Relaxed structures: amorphous SiO2/HfO2 with an oxide layer of 50% Ac and 50% Sm

Each slab has the added oxide between SiO2 below and HfO2 above. Learned potentials melted, quenched and relaxed it. DFT then relaxed only its middle, for up to 12 steps.

A slab (Ac4Hf24O108Si24Sm4), relaxed in r2SCAN:
164
Lattice="10.5 0 0 0 10.5 0 0 0 30" pbc="T T F"
O 6.786 10.088 5.48
O 1.712 0.873 5.608
O 9.535 0.22 5.685
O 4.285 0.281 5.673
O 4.627 8.132 5.739
O 7.779 2.079 6.039
O 3.583 2.873 6.032
O 4.343 5.45 5.987
O 2.183 6.984 6.055
Si 5.308 9.598 6.09
Si 8.001 0.454 6.218
Si 3.167 1.306 6.241
Si 0.483 0.132 6.42
O 9.868 6.897 6.364
Si 3.774 6.914 6.451
O 8.024 4.979 6.631
O 0.832 9.074 6.693
Si 4.42 4.039 6.815
Si 0.841 7.464 6.842
Si 7.532 3.424 6.963
O 5.934 3.531 7.021
Si 8.569 6.41 7.253
O 7.524 7.674 7.495
O 5.565 9.463 7.687
O 7.997 10.326 7.747
O 3.092 1.121 7.846
O 0.487 0.898 7.867
O 3.866 6.94 8.095
Si 7.041 9.083 8.249
O 8.294 2.97 8.314
O 3.903 4.361 8.329
O 1.005 6.893 8.366
Si 1.804 0.98 8.811
O 9.058 6.115 8.764
Si 3.947 5.738 9.202
Si 10.248 6.97 9.488
O 2.162 10.07 9.515
O 9.915 8.586 9.746
Si 8.383 2.159 9.753
O 5.453 6.1 9.824
O 7.062 8.924 9.831
O 1.647 2.156 9.929
O 8.573 0.52 9.996
O 4.674 9.909 10.297
O 9.685 2.77 10.47
O 3.017 5.481 10.496
O 6.982 2.376 10.578
Si 9.572 9.908 10.656
Si 3.114 9.829 10.793
O 10.264 6.238 10.94
Si 6.002 9.367 10.973
O 0.282 0.364 11.072
Si 0.476 1.996 11.088
O 2.86 8.262 11.191
Si 6.033 6.467 11.285
O 7.577 6.085 11.472
O 5.862 8.003 11.813
O 6.617 0.008 11.958
Si 6.594 1.689 12.008
O 2.914 0.241 12.068
Si 3.353 5.305 12.084
Si 9.105 5.859 12.073
O 9.153 9.312 12.168
O 4.996 5.678 12.289
O 5.208 2.115 12.63
O 0.706 2.409 12.609
Si 2.561 7.963 12.749
O 3.26 3.942 12.843
O 9.101 4.464 12.791
O 2.457 6.362 12.911
O 7.767 1.963 13.125
O 1.111 8.562 13.132
O 9.4 6.973 13.24
Si 10.029 8.438 13.317
Sm 2.742 1.887 13.534
O 3.756 8.477 13.691
Ac 5.672 3.969 14.123
Sm 7.903 10.4 14.091
Sm 9.552 3.141 14.506
O 9.668 9.113 14.726
Hf 4.25 9.62 15.18
O 1.204 2.502 15.349
O 6.066 10.444 15.337
O 2.708 0.223 15.359
O 4.083 2.825 15.452
O 8.95 1.105 15.652
O 7.39 3.422 15.78
O 9.283 5.259 15.838
O 5.99 5.71 15.977
O 2.791 5.387 16.247
Ac 0.543 0.042 16.546
O 4.27 8.292 16.546
Hf 2.535 3.409 16.559
Hf 7.693 5.073 16.922
Sm 0.545 6.067 16.912
Hf 4.4 6.466 16.963
O 1.094 8.227 17.249
Ac 7.013 1.333 17.277
O 0.765 3.928 17.576
O 8.006 3.627 18.34
O 8.52 6.774 18.328
O 5.881 6.661 18.437
O 8.423 9.919 18.391
O 3.177 3.075 18.45
O 5.744 9.984 18.58
O 3.328 6.645 18.688
O 2.856 9.855 18.728
O 0.234 1.011 19.044
Hf 6.99 8.403 18.954
Hf 1.899 8.141 19.072
O 0.679 6.132 19.268
O 5.896 2.169 19.48
Ac 0.759 3.382 19.781
Hf 4.305 10.006 20.031
Hf 9.528 10.339 20.019
Hf 4.265 3.13 20.118
Hf 9.53 6.777 20.099
O 0.218 8.626 20.051
Hf 7.391 3.358 20.166
Hf 4.663 6.466 20.212
O 5.778 4.664 20.289
O 5.649 8.277 20.421
O 8.411 1.546 20.635
O 8.274 8.417 20.593
O 3.413 1.369 20.685
O 3.19 4.84 20.698
O 8.68 4.937 20.664
O 3.209 8.299 20.717
O 4.505 3.167 22.311
O 9.756 3.163 22.307
O 4.506 6.666 22.309
O 9.755 6.662 22.308
O 4.505 10.164 22.31
O 9.755 10.161 22.308
O 1.977 3.163 22.506
O 7.228 3.162 22.505
O 1.977 6.665 22.505
O 7.226 6.662 22.503
O 1.977 10.165 22.505
O 7.226 10.163 22.503
Hf 3.089 1.414 22.794
Hf 8.339 1.413 22.79
Hf 3.09 4.916 22.794
Hf 8.341 4.913 22.79
Hf 3.091 8.415 22.793
Hf 8.339 8.413 22.79
Hf 0.502 3.162 23.893
Hf 5.754 3.163 23.895
Hf 0.502 6.662 23.893
Hf 5.753 6.662 23.894
Hf 0.504 10.162 23.894
Hf 5.754 10.162 23.895
O 1.648 1.412 24.317
O 4.456 1.416 24.268
O 6.898 1.412 24.316
O 9.705 1.415 24.265
O 1.647 4.913 24.316
O 4.456 4.919 24.269
O 6.898 4.912 24.316
O 9.706 4.914 24.266
O 1.648 8.413 24.317
O 4.457 8.415 24.269
O 6.899 8.412 24.313
O 9.706 8.413 24.265

A slab (Ac4Hf24O108Si24Sm4), relaxed in r2SCAN:
164
Lattice="10.5 0 0 0 10.5 0 0 0 29" pbc="T T F"
O 10.209 9.089 5.012
O 7.659 10.104 5.003
O 9.969 1.146 5.1
O 5.818 1.536 5.117
O 5.078 9.391 5.077
O 4.571 6.675 5.193
O 2.568 8.235 5.213
O 1.618 2.688 5.363
Si 9.177 10.267 5.533
Si 6.171 0 5.578
O 4.926 4.071 5.564
O 2.42 5.132 5.604
Si 4.148 8.184 5.667
Si 1.2 8.951 5.726
O 1.77 10.483 5.738
O 7.561 3.459 5.752
Si 0.911 1.338 5.869
Si 6.017 2.934 5.956
Si 4.015 5.354 5.981
Si 1.333 4.062 6.197
O 10.188 4.301 6.204
Si 8.727 3.839 6.841
O 0.701 8.116 7.031
O 6.209 0.022 7.208
O 9.097 10.41 7.173
O 4.386 8.223 7.289
O 0.667 1.459 7.468
O 5.759 2.565 7.527
O 4.184 5.686 7.59
O 1.819 3.884 7.719
O 8.077 5.046 7.702
O 8.884 2.545 7.814
Si 9.695 1.157 8.059
Si 5.887 1.155 8.318
Si 4.749 7.035 8.35
O 6.361 6.863 8.56
Si 0.97 7.788 8.565
O 1.13 6.191 8.883
O 2.266 8.653 8.932
Si 7.499 5.789 9.049
O 4.486 1.014 9.131
Si 1.688 4.685 9.092
O 10.292 8.561 9.311
O 7.022 1.051 9.449
O 9.585 0.792 9.632
O 8.662 6.693 9.693
O 4.191 7.365 9.842
O 0.822 3.663 10.065
O 3.005 4.566 10.105
O 7.141 4.816 10.31
Si 9.124 8.092 10.295
Si 3.046 8.419 10.323
Si 8.127 0.371 10.403
O 7.999 9.24 10.353
Si 3.953 0.869 10.65
O 2.683 1.912 10.897
O 3.542 9.832 10.869
Si 2.199 3.469 11.035
O 1.998 7.835 11.407
O 9.896 7.791 11.693
O 5.051 1.161 11.785
O 9.178 3.789 11.849
Si 7.755 4.552 11.841
O 8.31 0.924 11.864
Sm 10.364 1.729 11.962
Si 0.786 8.498 12.339
O 0.676 10.073 12.446
O 1.615 3.79 12.483
O 6.637 3.656 12.64
O 8.096 5.845 12.794
Sm 10.443 5.597 12.873
Si 4.759 1.389 13.382
O 4.231 2.996 13.409
O 5.009 5.659 13.479
Si 5.383 4.141 13.585
O 0.815 7.704 13.727
O 3.541 0.579 14.031
O 10.293 1.947 14.114
O 6.06 1.191 14.312
O 0.23 5.085 14.943
Ac 1.975 2.946 14.953
Ac 6.772 6.486 15.021
Ac 8.168 2.301 15.121
O 5.95 3.919 15.144
Ac 0.526 9.708 15.426
O 6.285 8.613 15.722
O 8.834 7.681 15.921
Sm 4.849 10.333 15.93
O 8.721 0.144 16.08
O 1.535 1.119 16.271
O 3.13 4.502 16.525
O 8.526 4.598 16.509
Hf 10.084 6.204 16.479
O 1.02 7.656 16.741
O 4.06 1.933 16.781
Hf 4.95 3.733 16.936
Hf 7.839 9.206 17.042
O 3.13 9.621 17.114
O 6.002 5.581 17.56
O 6.191 10.056 17.875
O 6.56 2.911 17.995
Hf 2.463 0.975 18.081
O 0.56 5.46 18.054
O 1.398 2.761 18.265
Hf 2.219 8.233 18.337
O 1.022 9.984 18.313
Hf 2.352 4.594 18.402
Hf 7.713 4.69 18.381
O 8.752 6.438 18.513
O 3.059 6.422 18.603
O 8.868 9.083 18.721
O 4.165 3.903 18.964
O 4.16 1.082 19.362
O 9.332 1.254 19.448
O 3.869 8.629 19.518
Sm 5.076 6.457 19.616
O 9.225 4.213 19.722
Hf 5.447 9.83 19.733
Hf 5.534 2.581 19.803
Hf 0.075 2.67 19.84
Hf 10.247 6.063 19.805
Hf 10.189 10.004 19.782
O 0.859 7.897 19.996
O 6.51 4.494 20.201
O 1.327 1.047 20.29
O 6.593 0.99 20.346
O 1.303 4.581 20.293
O 6.46 8.126 20.258
O 0.061 2.773 21.907
O 5.312 2.775 21.911
O 0.066 6.276 21.91
O 5.315 6.274 21.91
O 0.064 9.778 21.91
O 5.315 9.777 21.912
O 2.59 2.775 22.109
O 7.84 2.774 22.107
O 2.594 6.273 22.108
O 7.843 6.274 22.105
O 2.593 9.775 22.108
O 7.841 9.775 22.114
Hf 1.479 1.024 22.393
Hf 6.729 1.024 22.396
Hf 1.479 4.524 22.394
Hf 6.729 4.524 22.394
Hf 1.481 8.024 22.394
Hf 6.73 8.024 22.395
Hf 4.064 2.774 23.498
Hf 9.316 2.773 23.494
Hf 4.067 6.273 23.497
Hf 9.316 6.273 23.495
Hf 4.066 9.775 23.497
Hf 9.319 9.773 23.498
O 0.114 1.025 23.867
O 2.921 1.025 23.92
O 5.363 1.026 23.869
O 8.173 1.026 23.922
O 0.111 4.524 23.865
O 2.92 4.525 23.923
O 5.362 4.523 23.867
O 8.171 4.524 23.918
O 0.113 8.026 23.866
O 2.923 8.025 23.919
O 5.363 8.023 23.868
O 8.172 8.022 23.922

A slab (Ac4Hf24O108Si24Sm4), relaxed in r2SCAN:
164
Lattice="10.5 0 0 0 10.5 0 0 0 30" pbc="T T F"
O 7.376 3.233 5.175
O 6.539 0.26 5.583
Si 7.037 1.801 5.96
O 9.09 5.178 6.075
O 6.461 5.6 6.129
Si 7.638 4.477 6.216
O 8.537 1.467 6.488
O 10.352 9.984 6.544
O 4.227 7.091 6.588
O 6.605 8.215 6.647
O 5.668 2.308 6.7
O 0.634 2.072 6.768
O 10.481 7.232 6.803
Si 6.073 9.755 6.799
O 4.453 9.65 6.936
Si 5.798 6.813 6.958
Si 9.944 0.983 7.074
O 2.06 8.692 7.07
O 3.15 3.108 7.165
O 0.946 4.693 7.176
Si 10.15 5.696 7.2
Si 0.469 8.68 7.32
Si 3.575 8.362 7.406
Si 1.544 3.213 7.506
O 7.687 3.846 7.714
Si 4.573 2.698 7.825
O 6.627 10.364 8.215
O 5.784 6.479 8.565
O 9.738 0.863 8.675
O 5.279 3.87 8.74
O 9.519 5.755 8.693
O 4.537 1.378 8.781
O 0.088 8.867 8.902
O 3.736 7.984 8.995
O 1.504 2.949 9.093
Si 6.876 3.673 9.098
Si 5.978 0.838 9.347
O 6.967 2.122 9.595
Si 10.365 10.322 9.696
Si 4.917 7.129 9.779
O 1.309 0.494 10.14
O 7.454 4.72 10.145
Si 8.912 5.466 10.173
Si 1.857 2.032 10.418
O 4.216 5.978 10.653
O 5.733 0.129 10.754
O 5.76 8.086 10.76
O 9.893 4.399 10.875
O 8.828 6.843 10.974
O 9.466 9.959 10.976
O 3.338 2.044 11.124
O 3.499 9.19 11.537
Ac 1.413 8.034 11.635
Si 5.081 9.359 11.558
O 9.271 1.916 11.669
O 1.155 2.769 11.651
Si 10.164 3.237 11.959
Si 3.926 5.601 12.216
Si 9.433 0.404 12.377
O 4.511 4.056 12.429
O 2.318 5.66 12.367
Si 3.774 2.605 12.599
Si 8.618 6.777 12.664
O 0.411 10.45 12.931
O 7.855 5.403 12.987
O 10.22 6.761 13.082
O 5.529 9.569 13.144
O 4.916 1.613 13.187
O 4.593 6.626 13.248
O 7.966 8.099 13.219
O 8.293 0.462 13.465
O 9.999 3.671 13.488
Ac 7.281 3.228 13.593
O 2.732 2.739 13.846
O 2.056 8.183 13.864
Si 5.029 0.276 14.177
Sm 0.949 5.296 14.155
Hf 4.016 7.835 14.734
Hf 1.259 9.865 14.702
O 3.654 10.142 14.793
Sm 7.687 9.255 15.029
O 6.143 0.678 15.249
Si 2.526 2.437 15.46
O 10.017 9.394 15.469
O 1.498 1.198 15.624
O 6.585 3.978 15.604
O 5.703 8.12 15.68
O 3.465 6.393 15.937
O 1.876 3.84 15.962
O 0.733 6.261 16.209
O 3.758 2.081 16.44
O 8.492 7.485 16.508
O 1.847 8.915 16.46
Hf 10.392 7.91 16.851
Ac 6.604 6.094 17.043
Sm 6.065 2.391 17.148
Hf 2.338 5.317 17.213
Sm 2.775 0.102 17.437
O 7.441 0.936 18.009
O 7.156 4.061 18.284
O 3.987 5.036 18.378
O 1.066 4.989 18.739
O 0.48 7.855 18.758
O 1.133 0.285 18.909
O 4.27 10.052 19.077
O 7.986 6.284 19.341
O 8.234 9.217 19.349
O 5.206 2.527 19.375
Hf 7.874 0.625 19.82
O 8.648 2.507 20.055
Hf 7.822 4.383 20.077
Hf 4.199 4.237 20.189
Ac 0.549 2.568 20.337
Hf 0.809 6.267 20.261
Hf 0.738 9.334 20.275
Hf 4.336 1.116 20.417
O 2.338 7.795 20.41
O 2.967 2.588 20.46
O 5.832 7.74 20.461
Hf 4.126 8.602 20.541
Hf 7.926 7.801 20.569
O 9.789 0.182 20.921
O 6.132 0.264 20.939
O 6.022 4.874 20.903
O 9.781 4.963 20.89
O 2.569 5.243 20.953
O 9.943 7.711 20.975
O 2.704 10.334 21.014
O 0.884 3.834 22.558
O 4.378 3.834 22.557
O 7.881 3.839 22.552
O 0.879 9.085 22.555
O 4.387 9.086 22.553
O 7.878 9.087 22.555
O 4.384 1.11 22.749
O 7.882 1.115 22.74
O 4.381 6.362 22.747
O 7.881 6.362 22.748
O 0.88 1.11 22.755
O 0.884 6.359 22.75
Hf 2.632 5.245 23.043
Hf 6.13 5.247 23.038
Hf 9.631 5.248 23.038
Hf 2.631 10.497 23.038
Hf 6.134 10.495 23.038
Hf 9.629 10.497 23.039
Hf 0.881 2.583 24.142
Hf 4.383 2.579 24.14
Hf 7.881 2.581 24.134
Hf 0.882 7.831 24.138
Hf 4.383 7.831 24.138
Hf 7.88 7.832 24.139
O 2.631 3.873 24.517
O 6.13 3.872 24.508
O 9.63 3.875 24.509
O 2.632 9.124 24.507
O 6.131 9.123 24.514
O 9.626 9.124 24.51
O 2.633 1.432 24.566
O 6.136 1.43 24.563
O 9.627 1.433 24.565
O 2.633 6.683 24.566
O 6.13 6.681 24.565
O 9.631 6.683 24.564

A slab (Ac4Hf24O108Si24Sm4), relaxed in r2SCAN:
164
Lattice="10.5 0 0 0 10.5 0 0 0 30" pbc="T T F"
O 6.931 1.698 5.377
O 6.355 4.455 5.607
O 7.755 9.486 5.601
O 8.863 3.273 5.726
O 6.727 7.056 5.876
Si 7.271 3.165 6.021
O 9.401 7.14 5.964
Si 6.895 0.259 6.179
O 0.881 2.665 6.214
O 5.298 10.439 6.181
O 4.234 6.1 6.291
Si 8.002 7.991 6.263
Si 5.842 5.8 6.422
O 1.516 6.285 6.43
O 3.029 1.208 6.799
O 3.01 3.944 6.821
Si 10.006 3.238 6.863
Si 2.876 5.554 7.015
Si 10.464 6.344 6.97
Si 2.219 2.569 7.133
O 10.113 4.796 7.309
Si 4.367 0.51 7.384
O 7.133 3.147 7.634
O 7.339 0.576 7.737
O 8.03 8.326 7.848
O 6.109 5.636 8.009
O 9.803 2.257 8.182
O 5.075 1.674 8.287
O 4.183 9.731 8.347
O 10.271 7.116 8.394
Si 6.678 1.872 8.504
O 2.779 5.827 8.615
O 1.797 2.549 8.713
Si 8.895 7.682 9.052
O 5.609 7.898 9.273
Si 0.371 2.01 9.405
Si 6.177 6.421 9.391
O 7.829 6.555 9.728
Si 4.981 9.312 9.695
O 0.306 0.438 9.863
O 7.061 2.244 10.015
Si 3.408 5.701 10.154
O 9.433 8.571 10.238
O 6.279 10.155 10.216
O 5.059 5.646 10.269
O 10.411 2.931 10.684
O 2.885 4.317 10.736
O 4.639 2.352 10.945
O 3.937 9.267 10.906
Si 10.083 9.932 10.955
O 2.841 6.929 11.093
O 8.694 0.177 11.365
Si 6.185 2.454 11.385
Ac 9.663 5.58 11.597
Si 7.144 10.339 11.597
O 2.066 2.065 11.714
Si 3.356 3.054 11.668
O 6.641 3.846 12.04
Si 3.585 8.108 11.992
O 0.493 9.378 12.115
Si 0.641 2.708 12.22
O 6.558 1.169 12.35
O 4.962 7.447 12.5
O 7.041 9.02 12.513
O 7.25 6.339 12.622
O 0.75 4.23 12.768
O 3.801 3.403 13.136
O 10.37 1.786 13.236
Si 6.419 7.654 13.157
Si 7.084 4.805 13.325
O 10.074 6.971 13.346
O 2.894 8.793 13.273
O 8.63 4.414 13.548
Hf 0.9 8.342 13.882
O 1.829 6.572 14.535
O 6.054 4.874 14.55
O 6.35 7.807 14.742
Sm 0.033 5.111 14.895
Ac 9.015 1.271 15.084
O 10.438 9.538 15.132
Sm 4.128 3.772 15.226
Sm 3.967 9.825 15.426
O 5.552 0.913 15.751
O 2.066 4.304 16.027
O 2.253 8.499 16.089
O 4.322 5.814 16.232
O 2.377 0.698 16.301
O 9.78 3.485 16.265
Hf 2.432 6.48 16.444
Hf 6.081 6.659 16.438
O 7.695 5.553 16.643
O 7.488 2.294 16.832
O 0.486 6.325 16.901
Si 5.992 1.744 17.04
O 4.993 8.518 16.997
Hf 0.961 9.852 16.968
O 10.172 0.865 17.106
O 4.995 3.043 17.21
Sm 1.197 2.716 17.472
Hf 8.363 4 17.727
O 10.152 8.681 18.285
O 5.902 6.594 18.514
O 5.87 1.166 18.571
O 2.754 7.13 18.568
Hf 0.132 6.856 18.759
O 2.967 2.232 18.935
O 9.626 2.755 18.86
O 9.261 5.468 18.897
O 1.489 10.38 18.939
Hf 4.793 8.271 18.997
O 1.618 4.697 19.108
Hf 4.809 2.987 19.278
O 6.757 3.99 19.278
O 6.548 9.104 19.573
Ac 9.558 0.325 19.671
O 4.059 9.831 20.038
Hf 2.751 5.915 20.218
Hf 2.609 0.771 20.255
O 4.301 4.572 20.273
Hf 6.246 5.71 20.316
Hf 6.029 0.241 20.452
Ac 10.311 4.08 20.645
O 0.899 6.699 20.746
O 4.491 7.032 20.765
O 7.68 1.321 20.857
O 0.857 1.663 20.913
O 4.523 1.709 20.885
O 7.747 6.682 20.957
O 2.583 0.271 22.532
O 6.085 0.272 22.532
O 9.581 0.265 22.529
O 2.577 5.52 22.53
O 6.083 5.522 22.527
O 9.586 5.515 22.528
O 2.583 2.796 22.721
O 6.082 2.798 22.718
O 9.582 2.791 22.724
O 2.583 8.046 22.722
O 6.082 8.048 22.719
O 9.584 8.043 22.721
Hf 0.833 1.677 23.013
Hf 4.332 1.681 23.013
Hf 7.831 1.678 23.014
Hf 0.832 6.926 23.014
Hf 4.331 6.932 23.011
Hf 7.832 6.929 23.009
Hf 2.582 4.264 24.112
Hf 6.083 4.265 24.109
Hf 9.583 4.263 24.113
Hf 2.583 9.513 24.114
Hf 6.084 9.514 24.112
Hf 9.583 9.512 24.112
O 0.831 0.303 24.484
O 4.333 0.306 24.484
O 7.833 0.305 24.488
O 0.834 3.112 24.539
O 4.333 3.115 24.539
O 7.83 3.115 24.539
O 0.83 5.554 24.489
O 4.331 5.556 24.48
O 7.832 5.556 24.48
O 0.833 8.362 24.54
O 4.334 8.364 24.54
O 7.832 8.364 24.536

A slab (Ac4Hf24O108Si24Sm4), relaxed in r2SCAN:
164
Lattice="10.5 0 0 0 10.5 0 0 0 30" pbc="T T F"
O 0.493 5.216 5.438
O 2.573 7.153 5.626
O 10.473 7.84 5.881
O 10.097 2.412 6.041
Si 1.056 6.641 6.063
O 5.292 7.533 6.145
O 3.752 9.564 6.178
O 7.954 8.522 6.291
Si 0.107 3.94 6.43
O 7.368 5.939 6.505
Si 3.743 7.962 6.478
O 5.491 1.182 6.644
Si 6.806 7.455 6.761
Si 9.496 8.738 6.833
O 10.063 10.273 6.768
O 2.925 1.389 6.917
Si 4.159 0.345 7.07
Si 9.605 1.288 7.149
O 1.523 3.655 7.134
O 8.011 1.134 7.178
O 6.892 3.44 7.298
O 9.396 4.462 7.367
Si 7.82 4.749 7.531
Si 6.64 1.864 7.575
O 1.114 6.364 7.655
Si 2.595 2.684 7.807
O 3.295 7.754 8.042
O 3.906 3.559 8.126
O 6.683 7.696 8.373
O 9.544 8.254 8.394
O 10.08 1.79 8.643
O 5.128 5.672 8.594
O 4.412 10.347 8.606
Si 2.109 6.927 8.787
O 7.615 5.301 9.049
O 6.284 1.548 9.141
O 2.072 2.208 9.243
Si 4.027 4.717 9.247
Si 6.416 6.373 9.257
O 2.692 5.603 9.535
O 1.297 7.964 9.713
Si 0.619 1.886 9.849
Si 10.17 7.864 9.843
Si 5.242 0.56 9.885
O 9.916 6.388 10.525
O 4.608 4.074 10.591
O 0.603 0.478 10.683
O 4.177 1.249 10.811
O 5.944 6.792 10.773
O 9.548 8.912 10.898
O 6.214 10.201 10.947
O 0.27 2.967 10.991
Si 9.944 10.282 11.661
O 8.57 0.605 11.791
Si 3.955 4.289 12.036
Si 4.865 7.129 11.973
O 3.909 8.421 11.963
O 2.623 3.391 12.144
Si 10.309 6.228 12.12
Si 7.026 0.321 12.23
O 3.677 5.89 12.164
Ac 2.811 0.175 12.293
Si 1.011 3.366 12.385
O 0.836 7.396 12.533
O 6.471 1.773 12.65
O 0.527 4.867 12.669
O 8.994 6.288 13.088
O 0.178 10.073 13.059
O 4.999 3.881 13.189
O 5.557 6.951 13.399
O 6.938 9.851 13.557
O 0.787 2.484 13.687
Si 5.613 2.482 13.844
Sm 2.749 7.484 14.05
Sm 9.92 8.129 14.239
O 4.475 1.44 14.333
Sm 7.053 5.663 14.321
O 2.628 9.666 14.378
O 6.577 3.17 14.939
O 7.747 7.771 15.052
Si 7.468 9.371 15.058
O 0.9 6.938 15.231
O 8.939 9.998 15.302
Ac 0.42 0.872 15.593
Ac 0.36 4.542 15.688
O 4.002 8.017 15.95
Sm 4.163 10.288 15.964
O 9.461 2.655 16.145
O 5.97 5.988 16.242
O 6.506 9.8 16.287
O 8.523 5.291 16.566
O 1.778 2.742 16.739
O 2.567 5.711 16.982
O 2.226 10.168 17.069
Ac 7.414 2.791 17.178
Hf 4.373 6.614 17.15
Hf 7.441 6.352 17.764
O 8.428 8.135 18.093
O 5.414 0.594 18.209
O 8.233 0.768 18.249
O 5.777 7.847 18.315
O 0.332 4.51 18.421
Hf 7.077 9.719 18.433
O 0.35 0.977 18.521
O 5.986 4.825 18.457
O 0.82 7.953 18.65
Hf 1.585 2.742 18.651
Hf 1.698 6.051 18.766
Hf 1.728 9.921 18.908
O 3.548 6.718 19.173
O 2.803 1.319 19.352
O 2.868 4.229 19.388
O 8.527 6.074 19.575
O 8.459 2.869 19.745
Hf 9.421 0.998 19.94
Hf 9.629 7.983 19.878
O 3.398 9.444 19.911
Hf 4.579 0.823 19.976
Hf 4.773 4.507 19.982
Hf 9.607 4.42 20.1
Hf 4.78 7.982 20.115
O 8.44 9.635 20.116
O 5.425 2.664 20.442
O 5.896 9.707 20.434
O 0.421 2.735 20.511
O 0.494 6.164 20.531
O 0.395 9.729 20.521
O 5.672 6.218 20.646
O 9.757 0.948 22.168
O 4.506 0.951 22.172
O 9.758 4.449 22.164
O 4.506 4.455 22.174
O 9.755 7.949 22.165
O 4.506 7.951 22.175
O 1.786 0.947 22.372
O 7.036 0.947 22.358
O 1.788 4.446 22.368
O 7.037 4.447 22.359
O 1.787 7.949 22.37
O 7.033 7.945 22.366
Hf 5.921 2.697 22.649
Hf 0.674 6.197 22.65
Hf 0.674 2.697 22.653
Hf 5.919 6.195 22.657
Hf 0.673 9.697 22.653
Hf 5.921 9.697 22.652
Hf 8.509 4.445 23.749
Hf 3.26 0.947 23.76
Hf 8.507 0.945 23.75
Hf 3.259 4.447 23.761
Hf 3.259 7.947 23.762
Hf 8.51 7.944 23.751
O 4.556 2.701 24.126
O 9.805 2.7 24.124
O 4.556 6.198 24.136
O 9.805 6.195 24.121
O 4.558 9.7 24.13
O 9.806 9.694 24.124
O 2.114 2.698 24.185
O 7.363 2.695 24.173
O 2.113 6.198 24.181
O 7.364 6.193 24.179
O 2.115 9.698 24.184
O 7.365 9.698 24.174

A slab (Ac4Hf24O108Si24Sm4), relaxed in r2SCAN:
164
Lattice="10.5 0 0 0 10.5 0 0 0 30" pbc="T T F"
O 1.396 0.926 5.404
O 4.021 1.155 5.446
O 2.792 8.955 5.451
O 6.609 2.054 5.6
O 0.823 3.657 5.71
Si 2.76 0.124 5.864
O 9.337 1.757 5.852
O 4.261 6.503 5.901
O 4.731 3.863 5.974
Si 0.438 2.083 6.094
Si 5.057 2.26 6.132
O 1.676 6.366 6.299
Si 2.963 7.455 6.282
O 9.622 5.495 6.511
Si 7.914 2.068 6.605
Si 0.707 5.04 6.648
Si 5.08 5.308 6.699
O 6.716 5.609 6.712
O 8.079 3.522 7.309
Si 8.201 5.135 7.281
O 2.84 0.066 7.484
O 0.707 1.94 7.676
O 5.08 1.998 7.745
O 7.493 1.018 7.795
O 3.342 8.028 7.759
O 5.368 9.921 8.058
O 1.086 4.467 8.16
O 4.499 5.243 8.229
Si 3.788 9.513 8.252
Si 6.01 0.874 8.474
O 8.447 5.785 8.738
Si 0.792 3.009 8.879
O 9.846 3.185 9.556
Si 4.152 5.507 9.734
O 3.48 9.428 9.836
O 1.968 2.624 9.92
O 5.931 1.026 10.063
O 8.41 7.918 10.217
Si 8.451 6.29 10.276
O 4.005 6.903 10.361
O 3.992 4.188 10.53
Si 9.409 2.501 10.945
O 9.834 5.822 10.933
O 10.059 1.05 10.963
O 7.817 2.392 11.033
Si 4.019 8.455 11.029
Si 2.62 3.462 11.179
O 1.608 4.729 11.311
O 7.243 5.828 11.308
Si 6.884 1.115 11.372
O 7.722 10.207 11.532
O 5.432 8.809 11.57
Si 8.521 8.788 11.575
O 10.068 9.119 11.886
O 1.684 0.229 12.018
Si 0.139 4.91 12.008
Si 0.079 0.157 12.222
O 9.912 3.439 12.161
O 2.892 8.44 12.233
O 3.068 2.773 12.498
O 6.245 1.344 12.817
O 7.819 7.906 12.778
Si 7.213 6.332 12.92
Si 2.614 9.895 13.021
O 0.259 5.511 13.433
O 3.97 0.052 13.515
O 5.667 6.608 13.46
O 10.039 0.644 13.626
Sm 6.177 9.61 13.606
O 7.972 5.458 13.99
Sm 4.484 2.36 14.172
Sm 1.321 7.212 14.203
O 1.759 9.53 14.345
Si 4.984 5.936 14.828
O 9.911 8.187 14.845
Ac 8.502 2.635 14.897
O 5.256 4.359 14.935
O 3.418 6.316 14.963
O 7.987 10.422 15.041
O 5.393 9.923 15.618
Hf 10.108 10.037 15.608
O 3.184 1.921 15.824
O 10.212 1.538 16.122
O 0.886 6.226 16.149
O 5.785 6.64 16.114
Sm 3.211 10.207 16.099
O 6.521 1.953 16.25
Ac 8.839 6.66 16.36
O 8.611 4.118 16.831
Hf 6.936 10.473 16.762
O 3.697 8.102 16.889
O 1.175 9.422 16.954
Hf 2.555 6.314 17.109
O 8.863 9.396 17.218
Si 5.174 7.594 17.372
Ac 1.522 2.567 17.501
O 3.078 4.49 17.485
Ac 5.561 3.907 17.733
O 6.261 8.677 17.731
O 3.023 0.381 18.378
O 7.286 5.811 18.532
O 10.043 5.936 18.526
O 4.631 6.515 18.49
O 7.41 0.574 18.7
Hf 8.821 4.334 18.8
O 0.211 0.407 18.921
O 1.908 7.136 18.854
Hf 1.726 9.337 18.98
Hf 8.941 9.767 19.25
O 10.232 3.091 19.321
O 5.045 2.244 19.395
O 7.327 3.372 19.712
O 0.039 8.547 19.926
O 2.169 2.476 20.005
O 7.835 8.36 20.083
O 3.422 8.739 20.08
Hf 3.628 1.071 20.224
Hf 0.222 6.613 20.254
Hf 3.566 6.844 20.344
Hf 6.853 1.563 20.351
Hf 7.155 6.598 20.359
Hf 0.388 1.633 20.499
O 8.9 5.611 20.834
O 1.813 0.122 20.91
O 8.85 0.624 20.857
O 1.912 5.734 20.917
O 5.327 5.89 20.9
O 5.391 0.301 20.977
O 0.113 1.573 22.549
O 0.118 6.824 22.549
O 3.623 1.573 22.551
O 7.113 1.573 22.552
O 3.621 6.822 22.55
O 7.115 6.823 22.55
O 0.118 4.293 22.738
O 3.62 4.292 22.74
O 7.122 4.293 22.742
O 3.617 9.543 22.749
O 0.113 9.544 22.752
O 7.111 9.542 22.751
Hf 1.865 0.155 23.033
Hf 5.365 0.16 23.038
Hf 8.862 0.156 23.035
Hf 1.869 5.407 23.027
Hf 5.37 5.41 23.027
Hf 8.869 5.407 23.028
Hf 0.116 2.82 24.132
Hf 3.617 2.821 24.134
Hf 7.117 2.822 24.136
Hf 0.114 8.067 24.139
Hf 3.616 8.068 24.138
Hf 7.112 8.067 24.14
O 1.865 1.521 24.505
O 5.366 1.525 24.515
O 8.863 1.522 24.508
O 1.865 6.768 24.505
O 5.366 6.77 24.509
O 8.866 6.77 24.507
O 1.866 3.963 24.552
O 5.368 3.967 24.553
O 8.87 3.965 24.558
O 1.865 9.21 24.561
O 5.362 9.214 24.567
O 8.861 9.211 24.563
